Relaxed structures: amorphous Ta44Si36La20 oxide

A learned potential made each cell by melting and quenching, and set its density. DFT then relaxed only the atoms.

A cell of the glass (La5O53Si9Ta11), relaxed in r2SCAN:
78
Lattice="10.5149 0 0 0 10.5149 0 0 0 10.5149" pbc="T T T"
O 7.122 3.243 0.364
O 4.261 7.227 0.454
O 3.373 9.743 0.477
O 9.564 2.205 0.655
O 6.544 9.05 0.666
O 4.918 1.552 0.888
Ta 2.818 4.677 0.896
O 6.597 6.275 1.226
O 1.433 3.583 1.473
Si 9.993 9.083 1.476
Ta 0.712 1.772 1.624
O 4.67 4.424 1.648
Ta 6.221 2.402 1.832
O 0.448 7.876 1.886
O 0.147 10.471 1.932
O 9.985 5.448 1.987
O 7.208 0.778 2.066
O 2.525 1.219 2.064
Si 7.118 9.634 2.054
Si 5.808 5.376 2.337
O 2.238 6.004 2.288
O 8.586 9.01 2.288
Si 0.643 6.397 2.53
O 6.838 4.196 2.838
O 6.12 9.138 3.265
La 3.573 10.126 3.344
O 0.026 2.374 3.488
O 5.179 6.364 3.481
O 5.348 2.114 3.591
La 8.974 4.88 3.871
O 0.558 6.218 4.168
O 1.874 8.642 4.165
O 7.743 6.776 4.276
O 3.521 3.97 4.667
Ta 6.214 7.67 4.699
La 2.871 6.323 4.808
O 4.405 8.447 5.196
O 0.92 0.227 5.262
Ta 10.442 1.833 5.271
Ta 4.634 2.675 5.256
Si 0.888 9.119 5.336
O 3.719 1.002 5.376
O 9.801 8.77 5.418
O 8.899 3.064 5.603
O 6.356 3.639 5.798
O 7.135 8.99 5.924
O 8.785 0.642 5.967
O 5.739 6.352 6.204
O 1.009 2.824 6.302
Si 8.64 9.524 6.283
O 6.071 1.269 6.606
O 1.573 8.655 6.748
Ta 7.595 2.306 6.808
La 4.645 9.942 7.055
O 2.013 6.146 7.195
O 4.231 3.866 7.252
Ta 5.764 4.902 7.409
Si 1.49 7.496 7.922
O 8.896 9.339 7.866
O 7.293 3.82 8.083
La 1.806 3.958 8.301
O 8.451 1.657 8.429
O 10.483 7.361 8.481
O 3.627 0.773 8.668
O 5.686 5.869 9.002
Si 9.269 8.284 9.049
O 10.01 4.047 9.076
O 2.421 8.153 9.077
O 4.994 8.604 9.075
O 7.921 7.433 9.36
Ta 8.686 3.006 9.74
O 2.152 5.53 9.971
Si 3.658 8.433 10.072
O 3.268 3.171 10.166
Ta 6.195 7.359 10.242
O 1.35 1.384 10.299
Ta 3.23 1.184 10.4
O 9.726 9.073 10.384

A cell of the glass (La5O53Si9Ta11), relaxed in r2SCAN:
78
Lattice="10.5149 0 0 0 10.5149 0 0 0 10.5149" pbc="T T T"
O 10.482 6.043 0.113
O 4.435 2.082 0.281
O 3.894 9.483 0.37
La 8.176 10.455 0.537
O 1.232 8.348 0.651
Ta 4.786 5.779 0.817
Ta 6.038 2.931 0.988
Ta 3.011 1.428 1.462
Si 10.213 5.493 1.642
O 3.485 6.918 1.611
O 6.45 1.008 1.671
O 9.978 3.883 1.699
O 6.299 6.686 1.698
O 1.758 2.749 1.819
O 4.68 4.212 1.801
Ta 2.794 8.676 1.823
O 9.928 1.204 2.011
O 8.759 6.153 1.965
O 6.741 9.161 2.102
O 2.012 10.502 2.231
Si 0.188 2.58 2.327
O 6.976 3.29 2.615
O 0.787 5.935 2.699
Ta 7.678 7.516 2.734
O 9.087 8.859 2.653
O 4.254 1.278 2.873
O 4.242 9.226 3.051
Ta 5.699 10.425 3.164
O 1.698 8.318 3.492
La 10.511 10.056 3.803
O 0.43 2.514 3.963
Si 6.728 2.963 4.183
O 2.87 5.622 4.405
O 7.298 6.853 4.445
O 6.479 1.349 4.45
Ta 1.178 6.733 4.472
O 5.319 3.703 4.608
O 6.342 9.331 4.809
O 9.964 7.246 4.877
O 7.921 3.54 5.06
O 0.491 4.892 5.225
Si 0.949 3.351 5.273
Ta 3.966 4.608 5.472
O 2.534 3.216 5.552
O 4.9 6.375 5.755
Ta 6.158 7.668 5.939
O 9.34 0.358 5.988
La 8.816 5.327 6.018
O 1.781 7.498 6.209
O 0.031 2.761 6.487
La 6.836 0.399 6.823
Si 10.067 1.313 7.056
O 7.427 6.969 7.155
O 5.46 8.855 7.232
O 4.244 4.447 7.36
O 0.946 0.639 7.614
O 6.616 2.386 7.716
Si 1.947 7.289 7.798
O 2.02 5.651 7.959
O 3.969 0.283 8.295
O 9.012 1.621 8.288
O 8.37 4.329 8.398
Si 3.119 4.609 8.513
O 3.18 8.084 8.454
Ta 2.452 1.247 8.611
O 2.457 3.117 8.622
O 0.582 7.679 8.63
Si 7.841 2.817 8.661
Ta 4.8 8.985 9.211
O 6.482 9.897 9.352
La 7.665 6.339 9.584
O 5.448 7.279 9.799
O 3.659 5.125 9.916
O 7.516 2.381 10.225
Si 0.143 7.653 10.201
O 9.14 8.254 10.25
O 1.983 0.873 10.307
O 6.319 4.625 10.478

A cell of the glass (La5O53Si9Ta11), relaxed in r2SCAN:
78
Lattice="10.5149 0 0 0 10.5149 0 0 0 10.5149" pbc="T T T"
Si 2.497 5.955 0.003
O 5.817 9.264 0.066
O 8.545 3.531 0.323
O 2.843 7.521 0.331
La 6.44 5.175 0.497
O 9.215 6.345 0.451
O 3.546 10.196 0.604
O 9.006 10.409 0.623
O 1.09 0.018 0.68
O 1.945 5.107 1.286
O 7.73 8.378 1.282
Si 4.926 9.837 1.332
O 5.967 3.166 1.592
Si 10.333 10.126 1.575
La 8.038 1.892 1.814
O 5.576 0.673 2.03
O 3.439 2.34 2.046
O 5.342 6.313 1.964
O 10.382 8.566 2.044
Ta 8.911 7.297 2.148
Si 4.97 2.195 2.439
O 4.762 8.801 2.549
O 7.862 5.535 2.65
O 10.096 0.681 2.759
O 10.254 5.658 2.835
Si 4.605 7.247 3.016
O 3.049 6.839 3.101
Ta 1.611 5.643 3.393
O 9.191 3.251 3.498
Si 8.994 4.843 3.603
O 5.459 2.398 3.994
O 8.66 7.731 3.998
O 1.772 4.018 4.235
La 0.521 1.93 4.554
O 5.102 7.15 4.582
O 1.067 6.549 4.9
O 8.972 5.341 5.155
Si 5.237 2.317 5.602
O 4.026 1.265 5.85
Ta 8.752 7.22 5.816
O 4.912 3.784 6.249
O 9.026 9.062 6.226
O 9.545 1.064 6.316
O 6.534 1.819 6.446
O 7.017 7.206 6.381
O 1.679 0.518 6.465
Ta 5.046 7.288 6.47
O 0.534 2.995 6.66
O 3.554 6.062 6.691
O 4.476 9.041 6.707
La 1.212 5.202 6.808
Si 8.98 10.324 7.18
Ta 3.452 0.151 7.345
O 10.021 6.894 7.289
Ta 0.577 1.474 7.792
Ta 4.448 4.631 7.924
O 7.569 10.385 8.045
O 2.804 3.794 8.128
O 5.498 6.272 8.154
O 4.845 0.876 8.374
Ta 6.627 1.777 8.4
O 8.389 2.594 8.38
O 10.09 10.447 8.393
O 2.708 9.166 8.462
O 2.266 1.152 8.758
O 9.473 4.942 8.767
O 5.752 3.46 8.877
O 8.354 8.082 9.177
O 1.327 5.947 9.347
Ta 9.934 6.838 9.282
Si 9.292 3.479 9.405
O 0.229 2.674 9.461
O 0.461 8.299 9.878
O 3.834 5.118 10.013
O 7.005 1.017 10.144
Ta 7.61 9.571 10.083
Ta 2.148 9.167 10.204
La 2.524 2.801 10.496

A cell of the glass (La5O53Si9Ta11), relaxed in r2SCAN:
78
Lattice="10.5149 0 0 0 10.5149 0 0 0 10.5149" pbc="T T T"
O 5.107 3.547 0.017
Ta 10.326 6.38 0.363
La 4.486 9.827 0.557
O 0.593 4.778 0.878
O 8.546 6.885 0.906
O 6.117 7.776 0.895
O 8.267 4.162 1.149
O 1.858 2.253 1.246
Si 8.384 2.548 1.158
O 2.016 9.447 1.169
O 9.833 1.917 1.419
Ta 7.702 8.624 1.487
O 9.728 9.182 1.553
O 4.727 1.556 1.691
Ta 4.554 3.528 1.886
O 5.782 4.961 2.033
O 6.788 10.232 2.038
O 0.718 6.941 2.135
Si 0.64 2 2.318
O 2.994 4.559 2.269
O 7.519 2.215 2.506
Ta 0.798 9.184 2.589
Ta 1.266 5.113 2.817
O 0.807 0.554 3.042
Ta 6.001 1.05 3.227
O 0.591 3.332 3.256
O 7.908 7.918 3.306
O 5.286 2.952 3.611
La 7.395 4.344 3.567
O 4.737 10.181 3.624
O 2.373 8.553 3.732
O 9.337 5.672 3.935
O 10.338 8.545 4.328
O 1.709 5.628 4.514
Ta 9.038 7.315 4.744
O 6.931 0.985 4.834
Ta 3.613 9.232 4.859
O 4.981 7.813 4.989
O 2.832 0.465 5.234
O 5.896 5.433 5.808
O 9.303 1.376 5.888
O 7.147 3.161 5.873
O 7.489 7.504 5.92
Si 5.936 7.107 6.074
Si 7.686 1.521 6.257
O 1.357 2.58 6.396
Si 2.336 1.264 6.527
O 9.813 6.313 6.625
La 1.655 5.023 6.699
O 3.228 8.783 6.707
Si 6.472 4.278 6.836
O 7.007 0.317 7.198
O 3.669 1.762 7.312
O 1.224 0.402 7.362
Ta 10.209 1.879 7.538
O 10.098 3.945 7.522
O 5.371 7.42 7.579
O 7.578 5.078 7.719
Si 9.208 5.297 7.745
O 2.97 6.402 7.822
O 8.245 2.218 7.874
O 5.416 3.682 7.878
Si 3.767 7.791 7.9
O 9.518 0.2 8.56
Ta 7.65 0.51 9.021
Ta 4.441 2.38 8.963
O 9.313 5.703 9.302
O 3.596 8.639 9.27
O 5.559 0.92 9.389
O 0.536 2.057 9.384
O 2.783 3.453 9.41
La 1.128 9.685 9.415
O 2.988 1.043 9.838
O 0.758 7.483 9.789
Si 1.922 2.291 10.136
O 7.652 9.497 10.116
O 7.79 1.861 10.371
La 6.805 5.563 10.436

A cell of the glass (La5O53Si9Ta11), relaxed in r2SCAN:
78
Lattice="10.5149 0 0 0 10.5149 0 0 0 10.5149" pbc="T T T"
Si 2.145 8.94 0.099
O 6.861 3.162 0.346
O 6.391 0.324 0.57
O 1.972 2.063 0.628
Ta 5.64 4.735 0.719
Si 8.45 6.492 0.789
O 2.136 7.395 0.754
Ta 7.688 1.618 0.931
O 4.201 5.974 1.223
O 7.063 5.79 1.336
Ta 0.804 0.635 1.415
O 9.701 5.599 1.376
O 8.629 7.961 1.489
O 9.62 1.746 1.671
O 2.241 9.744 1.667
Si 2.954 6.729 1.991
O 5.322 3.829 2.459
O 10.047 9.973 2.481
O 1.954 5.61 2.651
La 2.718 3.295 2.753
Si 9.483 8.497 2.767
O 7.247 1.908 2.89
O 1.519 1.198 3.147
Ta 10.402 5.516 3.196
O 0.125 7.476 3.202
O 3.578 7.623 3.17
O 0.349 3.702 3.317
O 4.587 1.653 3.435
Si 5.858 2.623 3.433
La 3.709 10.01 3.528
O 8.536 5.489 3.732
La 9.759 1.709 4.057
O 8.479 8.675 4.055
O 6.225 3.395 4.818
O 6.17 6.312 4.925
O 5.881 9.618 4.86
O 3.047 3.978 4.95
Ta 7.349 4.933 5.081
O 8.864 3.424 5.266
O 0.11 5.682 5.33
La 3.941 6.575 5.371
Ta 7.49 9.235 5.526
O 3.188 9.14 5.586
O 8.412 0.306 6.048
O 3.312 1.277 6.145
O 0.818 3.107 6.369
Ta 2.78 3.083 6.603
Si 0.636 6.425 6.68
Si 3.136 10.26 6.747
O 0.216 7.977 6.833
Ta 9.702 3.972 6.876
O 7.951 5.176 6.865
O 2.226 6.338 6.897
O 7.497 8.046 6.991
O 3.928 4.289 7.393
O 1.63 10.231 7.372
O 5.022 6.921 7.548
O 0.006 5.431 7.838
O 4.322 10.025 7.811
O 9.038 2.518 7.853
Si 0.7 9.047 7.981
Ta 8.56 0.675 8.139
O 6.772 0.307 8.339
O 9.772 9.76 8.288
Ta 6.711 7.028 8.465
O 2.289 2.664 8.556
La 3.377 5.971 8.969
O 1.619 8.226 9.066
O 5.789 5.508 9.494
O 6.188 8.448 9.475
Ta 5.178 10.208 9.507
O 8.242 6.621 9.7
O 4.205 1.303 9.858
Si 3.062 2.452 9.941
O 8.746 1.046 9.972
O 3.762 9.171 10.267
O 0.942 10.118 10.332
O 3.812 3.8 10.499

A cell of the glass (La5O53Si9Ta11), relaxed in r2SCAN:
78
Lattice="10.5149 0 0 0 10.5149 0 0 0 10.5149" pbc="T T T"
Ta 7.603 3.044 0.151
O 4.737 6.437 0.402
O 6.901 4.766 0.755
O 8.001 8.6 1.302
Si 5.63 5.483 1.43
O 7.881 1.927 1.504
O 10.161 5.607 1.467
O 1.667 3.852 1.568
O 4.631 4.276 1.971
La 3.297 8.003 2.044
O 5.348 9.139 2.262
La 5.87 1.028 2.365
O 5.99 6.53 2.605
O 3.307 1.879 2.686
O 2.369 9.898 2.666
Ta 6.968 8.281 2.773
Ta 2.983 3.894 2.855
Ta 9.63 5.953 3.209
O 0.637 7.39 3.2
O 2.706 5.723 3.315
O 8.405 4.512 3.496
Si 2.613 0.652 3.563
O 8.392 7.303 3.82
O 6.707 2.404 3.9
O 7.322 9.78 3.863
O 1.216 1.109 4.307
Si 7.929 3.263 4.452
O 3.906 0.283 4.578
O 9.327 2.407 4.641
O 0.263 5.302 4.584
O 2.772 3.445 4.73
Ta 1.57 6.741 4.682
O 3.421 7.557 4.862
Si 0.039 1.615 5.331
O 0.495 8.299 5.56
La 8.355 9.231 5.84
O 7.39 3.912 5.882
O 6.067 8.186 6.055
Si 4.201 0.318 6.181
Si 2.468 2.97 6.247
O 9.896 0.503 6.306
O 0.853 2.605 6.382
O 5.168 5.654 6.372
Ta 4.479 7.466 6.433
O 5.745 0.455 6.645
O 3.227 1.539 6.671
O 1.653 6.458 6.663
O 3.645 9.419 6.884
Si 0.65 7.673 7.061
Ta 6.27 4.453 7.327
O 9.554 7.258 7.296
O 2.96 3.947 7.369
O 5.707 2.715 7.753
O 7.656 10.008 8.114
O 7.807 5.257 8.181
O 1.259 8.642 8.176
O 4.023 7.279 8.383
Ta 6.289 0.896 8.568
Si 8.923 6.393 8.565
La 10.271 1.543 8.666
Ta 2.841 9.627 8.848
O 4.455 0.358 8.945
O 4.978 4.888 8.919
O 7.908 2.046 8.962
O 1.886 0.632 9.148
La 3.553 2.759 9.209
O 10.262 5.82 9.238
O 8.116 7.503 9.392
O 1.233 3.196 9.453
Si 3.969 6.045 9.481
O 2.506 5.512 9.978
Ta 8.128 9.33 9.982
O 9.674 10.239 10.039
O 5.787 2.302 10.333
O 6.621 10.406 10.328
O 9.485 3.557 10.429
O 3.028 8.803 10.439
Ta 0.619 4.623 10.483
